Relaxed structures: Fd-3m Si(100) on R-3 CaPtF6(11-20)

6 cells of Si(100) on 2 of CaPtF6(11-20), with [01-3] along [1-100]; the film is strained by +3.5% and −4.5% in the plane and +0.7% along its normal. The learned potential PET-MAD placed the film on the substrate, for up to three pairs of terminations. DFT then relaxed up to 6 Å on each side of the interface, with the rest of the substrate held and the rest of the film rigid, and the same atoms of each slab alone.

The interface (Ca16F96H12Pt16Si102), relaxed in r2SCAN+rVV10:
242
Lattice="-4.4448 7.5686 0 -7.1101 -7.5686 0 0 0 57.6" pbc="T T F"
F -9.483 -0.838 6.691
F -3.705 -0.838 6.691
F -8.39 1.841 7.299
F -2.613 1.841 7.299
F -6.891 -0.523 7.456
F -1.114 -0.523 7.456
Pt -8.576 0.059 8.119
Pt -2.799 0.059 8.119
Ca -9.315 -3.736 8.324
Ca -3.537 -3.736 8.324
F -7.282 -4.318 8.947
F -10.292 0.657 8.881
F -4.515 0.657 8.881
F -5.95 3.251 8.947
F -8.767 -1.667 8.992
F -2.989 -1.667 8.992
F -7.624 0.885 9.632
F -1.847 0.885 9.632
F -5.91 -2.122 9.771
F -4.577 5.446 9.771
F -4.709 -4.428 10.026
F -3.377 3.14 10.026
Pt -6.437 -3.786 10.634
Ca -5.786 0.011 10.576
Ca -0.008 0.01 10.576
Pt -5.104 3.782 10.634
F -8.171 -3.166 11.247
F -6.839 4.403 11.247
F -6.903 -5.473 11.458
F -5.57 2.096 11.458
F -9.637 -0.653 11.595
F -3.86 -0.653 11.595
F -5.566 -3.21 12.255
F -8.359 1.724 12.312
F -2.582 1.724 12.312
F -4.234 4.359 12.255
F -6.961 -0.619 12.439
F -1.184 -0.619 12.439
Ca -3.555 -3.784 13.148
Pt -8.666 0 13.148
Pt -2.889 0 13.148
Ca -2.222 3.784 13.148
F -10.371 0.619 13.856
F -4.594 0.619 13.856
F -9 -1.717 14.003
F -3.222 -1.717 14.003
F -7.398 -4.444 14.117
F -6.066 3.125 14.117
F -7.712 0.659 14.711
F -1.934 0.659 14.711
F -6.11 -2.067 14.826
F -4.778 5.501 14.826
F -4.739 -4.403 14.973
F -3.406 3.166 14.973
Pt -6.444 -3.784 15.681
Ca -5.777 0 15.681
Ca 0 0 15.681
Pt -5.111 3.784 15.681
F -8.149 -3.166 16.39
F -6.816 4.403 16.39
F -6.777 -5.501 16.537
F -5.445 2.067 16.537
F -9.621 -0.659 16.651
F -3.843 -0.659 16.651
F -5.489 -3.125 17.245
F -4.157 4.444 17.245
F -8.333 1.717 17.359
F -2.555 1.717 17.359
F -6.961 -0.619 17.507
F -1.184 -0.619 17.507
Ca -3.555 -3.784 18.215
Pt -8.666 0 18.215
Pt -2.889 0 18.215
Ca -2.222 3.784 18.215
F -10.371 0.619 18.923
F -4.594 0.619 18.923
F -9 -1.717 19.071
F -3.222 -1.717 19.071
F -7.398 -4.444 19.185
F -6.066 3.125 19.185
F -7.712 0.659 19.779
F -1.934 0.659 19.779
F -6.11 -2.067 19.893
F -4.778 5.501 19.893
F -4.739 -4.403 20.041
F -3.406 3.166 20.041
Pt -6.444 -3.784 20.749
Ca -5.777 0 20.749
Ca 0 0 20.749
Pt -5.111 3.784 20.749
F -8.192 -3.185 21.335
F -9.587 -0.458 21.525
F -6.834 -5.482 21.614
F -3.854 -0.913 21.569
F -5.385 2.072 21.601
F -6.777 4.317 21.592
F -2.656 1.536 22.176
F -5.401 -3.213 22.311
F -4.164 4.431 22.305
F -7.024 -1.076 22.46
F -7.762 1.42 22.528
F -1.039 -0.647 22.704
Pt -2.956 -0.135 23.109
Ca -2.194 3.555 23.083
Pt -8.633 -0.191 23.187
F -4.813 0.23 23.594
Ca -7.746 3.455 23.584
F -9.662 -1.733 23.875
F -10.164 0.784 23.882
F -3.285 -1.828 24.05
F -7.555 -3.471 24.133
Ca -5.984 -1.865 24.469
F -1.974 0.761 24.539
F -7.58 -0.04 24.791
F -3.577 3.228 24.809
F -4.97 -3.797 24.949
Ca -4.484 6.985 25.03
F -6.426 3.163 25.297
F -6.982 -6.355 26.335
F -4.084 1.549 26.308
F -4.247 4.868 26.274
Pt -6.944 -4.367 26.443
F -5.053 -0.793 26.365
Si -3.935 3.187 26.435
F -7.001 -2.408 26.466
F -1.841 -0.822 26.464
F -9.757 -0.711 26.498
F -7.541 -0.129 27.449
Pt -6.176 3.151 27.506
Si -8.937 -4.407 27.7
Si -4.938 -4.304 27.818
Si -9.02 -0.515 27.927
Si -2.359 -0.742 28.025
Si -4.761 -0.549 27.957
Si -5.615 1.464 29.007
Si -9.129 -2.534 29.109
Si -1.801 1.276 29.119
Si -6.027 4.842 29.081
Si -5.336 -2.467 29.203
Si -9.539 1.377 29.18
Si -7.528 1.298 30.442
Si -4.038 5.06 30.385
Si -7.011 -6.29 30.494
Si -7.265 -2.476 30.52
Si -3.739 1.373 30.473
Si -3.417 -2.538 30.56
Si -3.574 -0.566 31.843
Si -4.176 6.937 31.831
Si -7.129 -4.388 31.862
Si -7.42 -0.576 31.862
Si -7.718 3.139 31.891
Si -3.864 3.233 31.863
Si -5.202 -4.381 33.215
Si -9.35 -0.597 33.215
Si -5.498 -0.597 33.215
Si -1.647 -0.597 33.215
Si -5.795 3.188 33.215
Si -1.943 3.188 33.215
Si -9.202 -2.488 34.593
Si -5.35 -2.488 34.593
Si -9.498 1.296 34.593
Si -5.647 1.296 34.593
Si -1.795 1.296 34.593
Si -5.943 5.08 34.593
Si -6.979 -6.273 35.95
Si -7.276 -2.489 35.95
Si -3.424 -2.489 35.95
Si -7.572 1.296 35.95
Si -3.721 1.296 35.95
Si -4.017 5.08 35.95
Si -7.128 -4.381 37.327
Si -7.424 -0.596 37.327
Si -3.572 -0.596 37.327
Si -7.721 3.188 37.327
Si -3.869 3.188 37.327
Si -4.166 6.972 37.327
Si -5.202 -4.381 38.685
Si -9.35 -0.597 38.685
Si -5.498 -0.597 38.685
Si -1.647 -0.597 38.685
Si -5.795 3.188 38.685
Si -1.943 3.188 38.685
Si -9.202 -2.488 40.062
Si -5.35 -2.488 40.062
Si -9.498 1.296 40.062
Si -5.647 1.296 40.062
Si -1.795 1.296 40.062
Si -5.943 5.08 40.062
Si -6.979 -6.273 41.419
Si -7.276 -2.489 41.419
Si -3.424 -2.489 41.419
Si -7.572 1.296 41.419
Si -3.721 1.296 41.419
Si -4.017 5.08 41.419
Si -7.128 -4.381 42.797
Si -7.424 -0.596 42.797
Si -3.572 -0.596 42.797
Si -7.721 3.188 42.797
Si -3.869 3.188 42.797
Si -4.166 6.972 42.797
Si -5.202 -4.381 44.154
Si -9.35 -0.597 44.154
Si -5.498 -0.597 44.154
Si -1.647 -0.597 44.154
Si -5.795 3.188 44.154
Si -1.943 3.188 44.154
Si -9.201 -2.487 45.527
Si -5.349 -2.487 45.527
Si -9.498 1.297 45.527
Si -5.646 1.297 45.527
Si -1.794 1.297 45.527
Si -5.943 5.081 45.527
Si -6.979 -6.292 46.881
Si -7.275 -2.507 46.881
Si -3.424 -2.507 46.881
Si -7.572 1.277 46.881
Si -3.72 1.277 46.881
Si -4.017 5.061 46.881
Si -7.127 -4.402 48.254
Si -7.423 -0.618 48.254
Si -3.572 -0.618 48.254
Si -7.72 3.166 48.254
Si -3.868 3.166 48.254
Si -4.165 6.951 48.254
Si -9.051 -4.09 49.547
Si -5.2 -4.09 49.547
Si -9.348 -0.305 49.547
Si -5.496 -0.305 49.547
Si -1.645 -0.305 49.547
Si -5.793 3.479 49.547
H -9.027 -2.625 49.782
H -5.175 -2.625 49.782
H -9.323 1.159 49.782
H -5.472 1.159 49.782
H -1.62 1.159 49.782
H -5.768 4.943 49.782
H -5.243 -4.654 50.919
H -9.391 -0.87 50.919
H -5.539 -0.87 50.919
H -1.688 -0.87 50.919
H -5.836 2.914 50.919
H -1.984 2.914 50.919

The strained slab of Fd-3m Si(100) alone (H12Si102), relaxed in r2SCAN+rVV10:
114
Lattice="-4.4448 7.5686 0 -7.1101 -7.5686 0 0 0 38.4" pbc="T T F"
Si -8.481 -4.296 7.645
Si -10.044 -0.604 7.561
Si -6.607 -0.761 8.034
Si -6.758 2.954 7.987
Si -0.729 -0.605 8.239
Si -6.258 -4.372 8.265
Si -9.256 -2.406 8.918
Si -9.667 1.24 8.944
Si -5.309 -2.406 8.996
Si -5.651 1.189 8.999
Si -1.763 1.382 8.984
Si -5.931 4.916 9.078
Si -7.37 -2.277 10.341
Si -3.723 1.332 10.334
Si -7.699 1.438 10.284
Si -3.424 -2.399 10.402
Si -3.983 5.051 10.406
Si -7.035 -6.207 10.49
Si -7.175 -4.226 11.755
Si -3.596 -0.51 11.762
Si -7.461 -0.431 11.761
Si -3.892 3.193 11.782
Si -7.768 3.275 11.755
Si -4.182 6.985 11.785
Si -5.234 -4.302 13.123
Si -9.382 -0.518 13.123
Si -5.531 -0.518 13.123
Si -1.679 -0.518 13.123
Si -5.827 3.267 13.123
Si -1.976 3.267 13.123
Si -9.234 -2.41 14.5
Si -5.382 -2.41 14.5
Si -9.531 1.375 14.5
Si -5.679 1.375 14.5
Si -1.827 1.375 14.5
Si -5.976 5.159 14.5
Si -7.012 -6.194 15.857
Si -7.308 -2.41 15.857
Si -3.457 -2.41 15.857
Si -7.605 1.374 15.857
Si -3.753 1.374 15.857
Si -4.05 5.159 15.857
Si -7.16 -4.302 17.235
Si -7.457 -0.517 17.235
Si -3.605 -0.518 17.235
Si -7.753 3.267 17.235
Si -3.902 3.267 17.235
Si -4.198 7.051 17.235
Si -5.234 -4.302 18.592
Si -9.382 -0.518 18.592
Si -5.531 -0.518 18.592
Si -1.679 -0.518 18.592
Si -5.827 3.267 18.592
Si -1.976 3.267 18.592
Si -9.234 -2.41 19.97
Si -5.382 -2.41 19.97
Si -9.531 1.375 19.97
Si -5.679 1.375 19.97
Si -1.827 1.375 19.97
Si -5.976 5.159 19.97
Si -7.012 -6.194 21.327
Si -7.308 -2.41 21.327
Si -3.457 -2.41 21.327
Si -7.605 1.374 21.327
Si -3.753 1.374 21.327
Si -4.05 5.159 21.327
Si -7.16 -4.302 22.704
Si -7.457 -0.517 22.704
Si -3.605 -0.518 22.704
Si -7.753 3.267 22.704
Si -3.902 3.267 22.704
Si -4.198 7.051 22.704
Si -5.234 -4.302 24.061
Si -9.382 -0.518 24.061
Si -5.531 -0.518 24.061
Si -1.679 -0.518 24.061
Si -5.827 3.267 24.061
Si -1.976 3.267 24.061
Si -9.234 -2.409 25.435
Si -5.382 -2.409 25.435
Si -9.53 1.376 25.435
Si -5.678 1.376 25.435
Si -1.827 1.376 25.435
Si -5.975 5.16 25.435
Si -7.011 -6.213 26.788
Si -7.308 -2.429 26.788
Si -3.456 -2.429 26.788
Si -7.604 1.356 26.788
Si -3.753 1.356 26.788
Si -4.049 5.14 26.788
Si -7.159 -4.323 28.162
Si -7.456 -0.539 28.162
Si -3.604 -0.539 28.162
Si -7.752 3.245 28.162
Si -3.901 3.245 28.162
Si -4.197 7.03 28.162
Si -9.084 -4.011 29.455
Si -5.232 -4.011 29.455
Si -9.38 -0.227 29.455
Si -5.529 -0.227 29.455
Si -1.677 -0.227 29.455
Si -5.825 3.558 29.455
H -9.059 -2.547 29.689
H -5.207 -2.547 29.689
H -9.356 1.238 29.689
H -5.504 1.238 29.689
H -1.653 1.238 29.689
H -5.801 5.022 29.689
H -5.275 -4.576 30.826
H -9.424 -0.791 30.826
H -5.572 -0.791 30.826
H -1.72 -0.791 30.826
H -5.868 2.993 30.826
H -2.017 2.993 30.826
